Relaxed surfaces of AgAu5 (C2/m)

Miller indices refer to the conventional cell with roughly a = 5.1 Å, b = 8.7 Å, c = 5.1 Å, beta = 109.5°. A slab's termination, or an adsorbate's site, needn't be the most stable one. Unless it was free, the lattice is the bulk crystal's, which may come from another functional.

A (001) slab (2 Ag and 10 Au atoms), relaxed in r2SCAN with the first 6 atoms held:
12
Lattice="5.0592 0 0 -2.5239 4.3848 0 0 0 21.494" pbc="T T F"
Ag 1.261 2.18 5.903
Au 3.79 0.72 5.953
Au -1.266 3.644 5.953
Au 2.098 0.717 8.315
Au -0.425 2.176 8.315
Au 2.104 3.638 8.315
Ag 0.413 0.715 10.664
Au 2.945 2.177 10.659
Au 0.417 3.638 10.659
Au 3.794 0.714 13.025
Au 1.253 2.168 13.025
Au -1.274 3.644 13.025

A (001) slab with H added as an adsorbate (6 Ag, 30 Au and 1 H atoms), relaxed in r2SCAN with the first 18 atoms held:
37
Lattice="-7.5831 4.3848 0 -0.0115 -8.7695 0 0 0 21.494" pbc="T T F"
Ag -6.334 -2.205 5.903
Ag -1.275 -2.205 5.903
Ag -3.799 2.18 5.903
Au -1.278 -5.126 5.953
Au -3.805 -3.665 5.953
Au -3.802 -0.741 5.953
Au -6.329 0.72 5.953
Au -1.27 0.72 5.953
Au -6.326 3.644 5.953
Au -0.437 -6.594 8.315
Au -2.967 -5.131 8.315
Au -5.497 -3.668 8.315
Au -0.438 -3.668 8.315
Au -2.961 -2.209 8.315
Au -5.491 -0.746 8.315
Au -0.432 -0.746 8.315
Au -2.961 0.717 8.315
Au -5.485 2.176 8.315
Au -2.125 -6.581 10.667
Au -4.643 -5.125 10.667
Ag -7.181 -3.669 10.659
Ag -2.121 -3.668 10.674
Au -4.641 -2.214 10.666
Au -2.115 -0.757 10.665
Au -7.187 -0.742 10.666
Ag -4.645 0.717 10.656
Au -7.184 2.174 10.665
Au -6.341 -2.216 13.021
Au -3.815 -0.724 13.016
Au -6.308 0.717 13.016
Au -1.264 0.718 13.02
Au -3.813 2.156 13.02
Au -6.331 3.647 13.02
Au -1.248 -5.183 13.077
Au -3.869 -3.668 13.077
Au -1.244 -2.151 13.079
H -2.119 -3.665 13.763

A (001) slab with H added as an adsorbate (6 Ag, 30 Au and 1 H atoms), relaxed in r2SCAN with the first 18 atoms held:
37
Lattice="-7.5831 4.3848 0 -0.0115 -8.7695 0 0 0 21.494" pbc="T T F"
Ag -6.334 -2.205 5.903
Ag -1.275 -2.205 5.903
Ag -3.799 2.18 5.903
Au -1.278 -5.126 5.953
Au -3.805 -3.665 5.953
Au -3.802 -0.741 5.953
Au -6.329 0.72 5.953
Au -1.27 0.72 5.953
Au -6.326 3.644 5.953
Au -0.437 -6.594 8.315
Au -2.967 -5.131 8.315
Au -5.497 -3.668 8.315
Au -0.438 -3.668 8.315
Au -2.961 -2.209 8.315
Au -5.491 -0.746 8.315
Au -0.432 -0.746 8.315
Au -2.961 0.717 8.315
Au -5.485 2.176 8.315
Au -2.119 -6.592 10.67
Au -4.648 -5.137 10.659
Ag -7.181 -3.67 10.676
Ag -2.114 -3.681 10.668
Au -4.665 -2.212 10.663
Au -7.181 -0.752 10.67
Au -2.106 -0.737 10.663
Ag -4.641 0.71 10.667
Au -7.173 2.172 10.658
Au -3.788 -3.681 13.019
Au -1.277 -2.231 13.021
Au -3.803 -0.749 13.022
Au -6.311 0.712 13.014
Au -3.804 2.156 13.019
Au -6.315 3.618 13.01
Au -1.314 -5.07 13.09
Au -6.25 -2.229 13.072
Au -1.299 0.629 13.071
H -0.408 -6.646 13.709

A (001) slab with H added as an adsorbate (6 Ag, 30 Au and 1 H atoms), relaxed in r2SCAN with the first 18 atoms held:
37
Lattice="-7.5831 4.3848 0 -0.0115 -8.7695 0 0 0 21.494" pbc="T T F"
Au -6.353 -2.238 5.949
Au -1.294 -2.238 5.949
Au -3.818 2.147 5.949
Au -1.297 -5.144 5.952
Au -3.811 -3.69 5.952
Au -3.821 -0.759 5.952
Au -6.335 0.695 5.952
Au -1.276 0.695 5.952
Au -6.344 3.625 5.952
Au -2.138 -6.606 8.315
Au -4.659 -5.149 8.315
Ag -7.19 -3.685 8.315
Ag -2.131 -3.685 8.315
Au -4.662 -2.221 8.315
Au -7.183 -0.764 8.315
Au -2.123 -0.764 8.315
Ag -4.655 0.7 8.315
Au -7.186 2.163 8.315
Au -0.41 -6.608 10.653
Au -2.975 -5.138 10.682
Au -5.476 -3.666 10.684
Au -0.446 -3.666 10.663
Au -2.95 -2.236 10.68
Au -5.486 -0.774 10.663
Au -0.438 -0.771 10.656
Au -2.961 0.724 10.653
Au -5.46 2.17 10.659
Au -1.218 -5.159 12.999
Au -3.789 -0.706 12.999
Au -6.313 0.71 13.011
Au -1.255 0.712 13.007
Au -6.344 3.613 12.996
Au -3.766 -3.675 13.066
Ag -6.311 -2.216 13.086
Ag -1.252 -2.21 13.089
Ag -3.785 2.171 13.087
H -3.752 -3.676 14.648

A (001) slab with O2H added as an adsorbate (6 Ag, 30 Au, 1 H and 2 O atoms), relaxed in r2SCAN with the first 18 atoms held:
39
Lattice="-7.5831 4.3848 0 -0.0115 -8.7695 0 0 0 21.494" pbc="T T F"
Au -6.353 -2.238 5.949
Au -1.294 -2.238 5.949
Au -3.818 2.147 5.949
Au -1.297 -5.144 5.952
Au -3.811 -3.69 5.952
Au -3.821 -0.759 5.952
Au -6.335 0.695 5.952
Au -1.276 0.695 5.952
Au -6.344 3.625 5.952
Au -2.138 -6.606 8.315
Au -4.659 -5.149 8.315
Ag -7.19 -3.685 8.315
Ag -2.131 -3.685 8.315
Au -4.662 -2.221 8.315
Au -7.183 -0.764 8.315
Au -2.123 -0.764 8.315
Ag -4.655 0.7 8.315
Au -7.186 2.163 8.315
Au -0.45 -6.598 10.647
Au -0.464 -3.664 10.636
Au -5.513 -0.753 10.65
Au -2.991 0.731 10.643
Au -3.008 -5.139 10.69
Au -5.525 -3.658 10.697
Au -2.975 -2.234 10.669
Au -0.434 -0.764 10.676
Au -5.488 2.189 10.688
Au -1.333 -8.003 13.017
Au -1.294 -5.101 13.003
Au -3.763 -3.521 13.027
Au -3.847 -0.696 13.008
Au -6.383 0.727 12.997
Au -6.507 3.658 13.032
Ag -1.308 -2.185 13.096
Ag -6.392 -2.142 13.053
Ag -3.791 2.127 13.064
O -5.031 -4.487 14.664
O -4.421 -5.703 15.221
H -3.706 -5.32 15.75

A (001) slab with O2H added as an adsorbate (6 Ag, 30 Au, 1 H and 2 O atoms), relaxed in r2SCAN with the first 18 atoms held:
39
Lattice="-7.5831 4.3848 0 -0.0115 -8.7695 0 0 0 21.494" pbc="T T F"
Au -6.353 -2.238 5.949
Au -1.294 -2.238 5.949
Au -3.818 2.147 5.949
Au -1.297 -5.144 5.952
Au -3.811 -3.69 5.952
Au -3.821 -0.759 5.952
Au -6.335 0.695 5.952
Au -1.276 0.695 5.952
Au -6.344 3.625 5.952
Au -2.138 -6.606 8.315
Au -4.659 -5.149 8.315
Ag -7.19 -3.685 8.315
Ag -2.131 -3.685 8.315
Au -4.662 -2.221 8.315
Au -7.183 -0.764 8.315
Au -2.123 -0.764 8.315
Ag -4.655 0.7 8.315
Au -7.186 2.163 8.315
Au -0.469 -3.666 10.638
Au -2.997 0.728 10.628
Au -0.449 -6.6 10.664
Au -3.017 -5.131 10.673
Au -5.534 -3.647 10.718
Au -2.985 -2.229 10.674
Au -5.522 -0.76 10.668
Au -0.448 -0.76 10.676
Au -5.498 2.193 10.668
Au -1.327 -5.095 13.006
Au -3.75 -3.552 13.035
Au -3.847 -0.671 13.009
Au -6.383 0.753 13.004
Au -1.358 0.772 13.016
Ag -3.84 2.197 13.048
Au -6.494 3.627 13.021
Ag -1.325 -2.168 13.095
Ag -6.428 -2.091 13.098
O -5.18 -4.306 14.678
O -5.793 -3.104 15.269
H -6.48 -3.505 15.821

A (001) slab with O2H added as an adsorbate (6 Ag, 30 Au, 1 H and 2 O atoms), relaxed in r2SCAN with the first 18 atoms held:
39
Lattice="-7.5831 4.3848 0 -0.0115 -8.7695 0 0 0 21.494" pbc="T T F"
Au -6.353 -2.238 5.949
Au -1.294 -2.238 5.949
Au -3.818 2.147 5.949
Au -1.297 -5.144 5.952
Au -3.811 -3.69 5.952
Au -3.821 -0.759 5.952
Au -6.335 0.695 5.952
Au -1.276 0.695 5.952
Au -6.344 3.625 5.952
Au -2.138 -6.606 8.315
Au -4.659 -5.149 8.315
Ag -7.19 -3.685 8.315
Ag -2.131 -3.685 8.315
Au -4.662 -2.221 8.315
Au -7.183 -0.764 8.315
Au -2.123 -0.764 8.315
Ag -4.655 0.7 8.315
Au -7.186 2.163 8.315
Au -5.509 -3.681 10.643
Au -0.447 -3.671 10.639
Au -2.95 -2.239 10.645
Au -5.515 -0.779 10.647
Au -0.446 -6.617 10.696
Au -2.97 -5.181 10.689
Au -0.46 -0.748 10.693
Au -2.981 0.701 10.697
Au -5.462 2.153 10.659
Au -1.215 -5.016 12.981
Au -3.82 -3.711 13.014
Au -3.857 -0.862 12.979
Au -1.213 0.559 13.046
Au -6.302 0.685 13.02
Au -6.297 3.597 13.015
Ag -6.346 -2.252 13.075
Ag -1.285 -2.237 13.105
Ag -3.863 2.138 13.115
O -2.345 -7.307 14.738
O -1.576 -6.154 15.222
H -2.248 -5.691 15.744

A (001) slab with O2H added as an adsorbate (6 Ag, 30 Au, 1 H and 2 O atoms), relaxed in r2SCAN with the first 18 atoms held:
39
Lattice="-7.5831 4.3848 0 -0.0115 -8.7695 0 0 0 21.494" pbc="T T F"
Au -6.353 -2.238 5.949
Au -1.294 -2.238 5.949
Au -3.818 2.147 5.949
Au -1.297 -5.144 5.952
Au -3.811 -3.69 5.952
Au -3.821 -0.759 5.952
Au -6.335 0.695 5.952
Au -1.276 0.695 5.952
Au -6.344 3.625 5.952
Au -2.138 -6.606 8.315
Au -4.659 -5.149 8.315
Ag -7.19 -3.685 8.315
Ag -2.131 -3.685 8.315
Au -4.662 -2.221 8.315
Au -7.183 -0.764 8.315
Au -2.123 -0.764 8.315
Ag -4.655 0.7 8.315
Au -7.186 2.163 8.315
Au -0.448 -0.782 10.647
Au -2.961 0.722 10.639
Au -5.467 2.142 10.644
Au -0.414 -6.623 10.658
Au -2.993 -5.134 10.706
Au -5.498 -3.685 10.703
Au -0.446 -3.686 10.658
Au -2.953 -2.237 10.683
Au -5.491 -0.8 10.68
Au -1.217 -5.194 13.015
Au -3.737 -3.77 13.047
Au -3.768 -0.703 12.982
Au -6.319 0.676 13.018
Au -1.256 0.674 13.017
Au -6.361 3.542 12.983
Ag -6.337 -2.245 13.108
Ag -1.258 -2.246 13.082
Ag -3.789 2.132 13.103
O -3.996 -3.162 15.065
O -5.369 -2.773 15.298
H -5.749 -3.595 15.646

A (13-1) slab (4 Ag and 20 Au atoms), relaxed in r2SCAN:
24
Lattice="5.7903 0 0 1.4068 7.5954 0 0 0 21.5632" pbc="T T F"
Au 5.773 0.849 7.228
Ag 2.879 0.851 7.172
Au 1.412 3.374 7.181
Au 4.318 3.392 7.217
Au 2.843 5.899 7.212
Au 5.758 5.917 7.203
Au 1.445 0.005 9.595
Au 2.872 2.538 9.591
Au 5.765 2.538 9.61
Ag 1.41 5.067 9.601
Au 4.301 5.07 9.614
Au 5.729 7.593 9.599
Au 1.435 1.69 11.949
Ag 4.326 1.693 11.962
Au 2.864 4.221 11.972
Au 5.762 4.222 11.953
Au 1.413 6.762 11.964
Au 4.291 6.755 11.969
Au 1.418 3.367 14.346
Au 5.753 5.911 14.335
Au 5.768 0.843 14.36
Au 2.893 0.861 14.351
Au 4.324 3.386 14.383
Ag 2.857 5.909 14.391

A (13-1) slab with H added as an adsorbate (8 Ag, 40 Au and 1 H atoms), relaxed in r2SCAN with the first 24 atoms held:
49
Lattice="-4.3835 7.5954 0 -7.1971 -7.5954 0 0 0 21.5632" pbc="T T F"
Au -5.785 -4.222 5.931
Ag -8.701 0.851 5.922
Ag -2.911 0.851 5.922
Au -4.378 3.374 5.931
Au -7.214 -6.747 5.978
Au -8.67 -4.203 5.967
Au -10.144 -1.696 5.962
Au -7.229 -1.679 5.953
Au -4.354 -1.696 5.962
Au -5.808 0.849 5.978
Au -7.263 3.392 5.967
Au -5.822 5.917 5.953
Au -10.135 0.005 8.345
Au -7.258 -0.002 8.349
Au -4.345 0.005 8.345
Au -1.468 -0.002 8.349
Au -8.709 2.538 8.341
Au -2.918 2.538 8.341
Au -7.223 -5.057 8.36
Au -8.687 -2.525 8.364
Ag -5.788 -2.528 8.351
Au -2.896 -2.525 8.364
Au -5.816 2.538 8.36
Ag -4.381 5.067 8.351
Au -5.783 -5.89 10.727
Au -7.234 -3.381 10.711
Au -4.357 -3.387 10.735
Au -5.802 -0.851 10.717
Au -2.934 -0.859 10.73
Ag -7.273 1.678 10.711
Au -4.372 1.678 10.7
Ag -1.479 1.678 10.708
Au -5.835 4.214 10.699
Au -2.94 4.214 10.726
Au -4.388 6.757 10.699
Au -8.692 -0.869 10.752
Au -7.257 -6.79 13.105
Au -8.718 -4.248 13.086
Ag -10.176 -1.707 13.14
Au -8.721 0.836 13.096
Au -2.927 0.833 13.091
Au -5.824 0.855 13.1
Au -7.264 3.362 13.112
Au -4.399 3.358 13.09
Au -5.852 5.893 13.075
Au -5.791 -4.313 13.196
Ag -4.344 -1.692 13.154
Au -7.291 -1.639 13.167
H -6.169 -2.759 14.008

A (13-1) slab with H added as an adsorbate (8 Ag, 40 Au and 1 H atoms), relaxed in r2SCAN with the first 24 atoms held:
49
Lattice="-4.3835 7.5954 0 -7.1971 -7.5954 0 0 0 21.5632" pbc="T T F"
Au -5.785 -4.222 5.931
Ag -8.701 0.851 5.922
Ag -2.911 0.851 5.922
Au -4.378 3.374 5.931
Au -7.214 -6.747 5.978
Au -8.67 -4.203 5.967
Au -10.144 -1.696 5.962
Au -7.229 -1.679 5.953
Au -4.354 -1.696 5.962
Au -5.808 0.849 5.978
Au -7.263 3.392 5.967
Au -5.822 5.917 5.953
Au -10.135 0.005 8.345
Au -7.258 -0.002 8.349
Au -4.345 0.005 8.345
Au -1.468 -0.002 8.349
Au -8.709 2.538 8.341
Au -2.918 2.538 8.341
Au -7.223 -5.057 8.36
Au -8.687 -2.525 8.364
Ag -5.788 -2.528 8.351
Au -2.896 -2.525 8.364
Au -5.816 2.538 8.36
Ag -4.381 5.067 8.351
Au -5.778 -5.892 10.722
Au -7.224 -3.39 10.734
Au -4.351 -3.381 10.719
Au -5.806 -0.85 10.72
Au -2.932 -0.859 10.736
Au -8.716 -0.848 10.713
Ag -7.281 1.699 10.733
Au -4.375 1.677 10.7
Ag -1.487 1.679 10.707
Au -5.861 4.207 10.734
Au -2.946 4.215 10.715
Au -4.396 6.753 10.704
Au -7.247 -6.76 13.089
Au -8.702 -4.234 13.104
Ag -10.168 -1.714 13.132
Au -7.283 -1.68 13.094
Au -8.723 0.805 13.086
Au -5.846 0.843 13.104
Au -2.932 0.855 13.096
Au -4.407 3.351 13.075
Au -5.839 5.928 13.091
Au -5.854 -4.234 13.197
Ag -4.373 -1.664 13.153
Au -7.244 3.398 13.239
H -4.386 -3.817 14.112

A (13-1) slab with H added as an adsorbate (8 Ag, 40 Au and 1 H atoms), relaxed in r2SCAN with the first 24 atoms held:
49
Lattice="-4.3835 7.5954 0 -7.1971 -7.5954 0 0 0 21.5632" pbc="T T F"
Au -5.785 -4.222 5.931
Ag -8.701 0.851 5.922
Ag -2.911 0.851 5.922
Au -4.378 3.374 5.931
Au -7.214 -6.747 5.978
Au -8.67 -4.203 5.967
Au -10.144 -1.696 5.962
Au -7.229 -1.679 5.953
Au -4.354 -1.696 5.962
Au -5.808 0.849 5.978
Au -7.263 3.392 5.967
Au -5.822 5.917 5.953
Au -10.135 0.005 8.345
Au -7.258 -0.002 8.349
Au -4.345 0.005 8.345
Au -1.468 -0.002 8.349
Au -8.709 2.538 8.341
Au -2.918 2.538 8.341
Au -7.223 -5.057 8.36
Au -8.687 -2.525 8.364
Ag -5.788 -2.528 8.351
Au -2.896 -2.525 8.364
Au -5.816 2.538 8.36
Ag -4.381 5.067 8.351
Au -5.779 -5.923 10.7
Au -7.235 -3.378 10.703
Au -4.336 -3.383 10.734
Au -8.723 -0.849 10.723
Au -5.785 -0.844 10.709
Ag -7.265 1.683 10.712
Au -4.371 1.674 10.698
Ag -1.477 1.68 10.717
Au -5.826 4.228 10.724
Au -2.944 4.213 10.73
Au -2.895 -0.866 10.766
Au -4.418 6.738 10.757
Au -7.225 -6.724 13.101
Au -8.676 -4.209 13.13
Au -5.8 -4.23 13.089
Au -7.253 -1.691 13.074
Au -8.712 0.835 13.093
Au -5.831 0.821 13.106
Au -2.921 0.874 13.093
Au -7.295 3.335 13.118
Au -4.381 3.324 13.091
Ag -10.137 -1.702 13.15
Ag -4.374 -1.704 13.155
Au -5.846 5.9 13.171
H -5.854 5.743 14.754

A (13-1) slab with O2H added as an adsorbate (8 Ag, 40 Au, 1 H and 2 O atoms), relaxed in r2SCAN with the first 24 atoms held:
51
Lattice="-4.3835 7.5954 0 -7.1971 -7.5954 0 0 0 21.5632" pbc="T T F"
Au -5.785 -4.222 5.931
Ag -8.701 0.851 5.922
Ag -2.911 0.851 5.922
Au -4.378 3.374 5.931
Au -7.214 -6.747 5.978
Au -8.67 -4.203 5.967
Au -10.144 -1.696 5.962
Au -7.229 -1.679 5.953
Au -4.354 -1.696 5.962
Au -5.808 0.849 5.978
Au -7.263 3.392 5.967
Au -5.822 5.917 5.953
Au -10.135 0.005 8.345
Au -7.258 -0.002 8.349
Au -4.345 0.005 8.345
Au -1.468 -0.002 8.349
Au -8.709 2.538 8.341
Au -2.918 2.538 8.341
Au -7.223 -5.057 8.36
Au -8.687 -2.525 8.364
Ag -5.788 -2.528 8.351
Au -2.896 -2.525 8.364
Au -5.816 2.538 8.36
Ag -4.381 5.067 8.351
Au -5.771 -5.916 10.69
Au -7.236 -3.371 10.7
Au -8.715 -0.85 10.708
Au -5.784 -0.85 10.727
Ag -7.269 1.679 10.705
Au -4.379 1.688 10.684
Ag -1.467 1.695 10.704
Au -5.845 4.23 10.738
Au -2.937 4.214 10.717
Au -4.33 -3.367 10.761
Au -2.93 -0.834 10.757
Au -4.419 6.743 10.763
Au -7.218 -6.685 13.11
Au -8.676 -4.177 13.14
Au -5.811 -4.226 13.072
Ag -10.126 -1.697 13.146
Au -7.257 -1.684 13.085
Au -8.732 0.799 13.092
Au -5.815 0.823 13.103
Au -2.911 0.95 13.052
Au -7.292 3.246 13.082
Au -4.386 3.375 13.076
Au -5.767 5.997 13.099
Ag -4.404 -1.663 13.195
O -2.757 -1.802 14.858
O -7.253 4.423 15.349
H -6.428 4.33 15.847

A (13-1) slab with O2H added as an adsorbate (8 Ag, 40 Au, 1 H and 2 O atoms), relaxed in r2SCAN with the first 24 atoms held:
51
Lattice="-4.3835 7.5954 0 -7.1971 -7.5954 0 0 0 21.5632" pbc="T T F"
Au -5.785 -4.222 5.931
Ag -8.701 0.851 5.922
Ag -2.911 0.851 5.922
Au -4.378 3.374 5.931
Au -7.214 -6.747 5.978
Au -8.67 -4.203 5.967
Au -10.144 -1.696 5.962
Au -7.229 -1.679 5.953
Au -4.354 -1.696 5.962
Au -5.808 0.849 5.978
Au -7.263 3.392 5.967
Au -5.822 5.917 5.953
Au -10.135 0.005 8.345
Au -7.258 -0.002 8.349
Au -4.345 0.005 8.345
Au -1.468 -0.002 8.349
Au -8.709 2.538 8.341
Au -2.918 2.538 8.341
Au -7.223 -5.057 8.36
Au -8.687 -2.525 8.364
Ag -5.788 -2.528 8.351
Au -2.896 -2.525 8.364
Au -5.816 2.538 8.36
Ag -4.381 5.067 8.351
Au -5.78 -5.912 10.693
Au -7.245 -3.379 10.693
Au -4.359 -3.375 10.713
Au -8.718 -0.851 10.726
Au -2.908 -0.864 10.744
Au -5.794 -0.835 10.695
Ag -7.27 1.677 10.699
Au -4.378 1.704 10.722
Ag -1.489 1.682 10.699
Au -5.826 4.218 10.748
Au -4.397 6.747 10.739
Au -2.955 4.22 10.76
Au -7.239 -6.728 13.087
Au -8.674 -4.233 13.099
Au -5.823 -4.239 13.101
Au -7.247 -1.72 13.078
Ag -4.415 -1.714 13.147
Ag -10.085 -1.647 13.117
Au -1.584 -1.633 13.098
Au -5.887 0.766 13.111
Au -2.917 0.837 13.101
Au -8.729 0.856 13.091
Au -4.415 3.189 13.116
Au -7.354 3.333 13.066
O -4.996 4.722 14.762
O -3.763 5.34 15.27
H -4.127 6.046 15.822

A (13-1) slab with O2H added as an adsorbate (8 Ag, 40 Au, 1 H and 2 O atoms), relaxed in r2SCAN with the first 24 atoms held:
51
Lattice="-4.3835 7.5954 0 -7.1971 -7.5954 0 0 0 21.5632" pbc="T T F"
Au -5.785 -4.222 5.931
Ag -8.701 0.851 5.922
Ag -2.911 0.851 5.922
Au -4.378 3.374 5.931
Au -7.214 -6.747 5.978
Au -8.67 -4.203 5.967
Au -10.144 -1.696 5.962
Au -7.229 -1.679 5.953
Au -4.354 -1.696 5.962
Au -5.808 0.849 5.978
Au -7.263 3.392 5.967
Au -5.822 5.917 5.953
Au -10.135 0.005 8.345
Au -7.258 -0.002 8.349
Au -4.345 0.005 8.345
Au -1.468 -0.002 8.349
Au -8.709 2.538 8.341
Au -2.918 2.538 8.341
Au -7.223 -5.057 8.36
Au -8.687 -2.525 8.364
Ag -5.788 -2.528 8.351
Au -2.896 -2.525 8.364
Au -5.816 2.538 8.36
Ag -4.381 5.067 8.351
Au -5.774 -5.91 10.693
Au -7.243 -3.377 10.693
Au -4.352 -3.377 10.714
Au -2.919 -0.859 10.728
Au -8.716 -0.849 10.741
Au -5.801 -0.839 10.695
Ag -7.265 1.686 10.702
Au -4.379 1.695 10.706
Ag -1.49 1.681 10.703
Au -4.388 6.749 10.745
Au -5.813 4.229 10.757
Au -2.952 4.228 10.772
Au -7.224 -6.716 13.077
Au -8.658 -4.227 13.093
Au -5.8 -4.23 13.105
Au -7.232 -1.722 13.089
Au -1.609 -1.59 13.082
Au -5.884 0.76 13.116
Au -2.913 0.838 13.113
Au -8.709 0.886 13.097
Au -4.409 3.144 13.098
Au -7.314 3.365 13.085
Ag -4.411 -1.708 13.152
Ag -10.039 -1.61 13.162
O -4.444 5.005 14.481
O -4.351 5.08 15.933
H -5.149 4.599 16.193

A (13-1) slab with O2H added as an adsorbate (8 Ag, 40 Au, 1 H and 2 O atoms), relaxed in r2SCAN with the first 24 atoms held:
51
Lattice="-4.3835 7.5954 0 -7.1971 -7.5954 0 0 0 21.5632" pbc="T T F"
Au -5.785 -4.222 5.931
Ag -8.701 0.851 5.922
Ag -2.911 0.851 5.922
Au -4.378 3.374 5.931
Au -7.214 -6.747 5.978
Au -8.67 -4.203 5.967
Au -10.144 -1.696 5.962
Au -7.229 -1.679 5.953
Au -4.354 -1.696 5.962
Au -5.808 0.849 5.978
Au -7.263 3.392 5.967
Au -5.822 5.917 5.953
Au -10.135 0.005 8.345
Au -7.258 -0.002 8.349
Au -4.345 0.005 8.345
Au -1.468 -0.002 8.349
Au -8.709 2.538 8.341
Au -2.918 2.538 8.341
Au -7.223 -5.057 8.36
Au -8.687 -2.525 8.364
Ag -5.788 -2.528 8.351
Au -2.896 -2.525 8.364
Au -5.816 2.538 8.36
Ag -4.381 5.067 8.351
Au -5.78 -5.906 10.689
Au -7.235 -3.355 10.732
Au -4.341 -3.378 10.725
Au -2.929 -0.845 10.715
Ag -7.257 1.691 10.705
Au -4.364 1.677 10.691
Ag -1.474 1.676 10.692
Au -5.824 4.223 10.702
Au -2.926 4.227 10.735
Au -4.373 6.754 10.723
Au -5.831 -0.858 10.769
Au -8.707 -0.845 10.772
Au -7.227 -6.754 13.096
Au -8.688 -4.283 13.073
Au -5.782 -4.235 13.09
Au -7.194 -1.658 13.132
Ag -4.322 -1.688 13.15
Au -2.916 0.833 13.094
Au -8.695 0.929 13.06
Au -5.8 0.9 13.097
Au -7.255 3.411 13.134
Au -4.383 3.373 13.083
Au -5.844 5.918 13.078
Ag -10.173 -1.685 13.172
O -7.699 -1.634 15.198
O -9.13 -1.782 15.367
H -9.188 -2.684 15.717
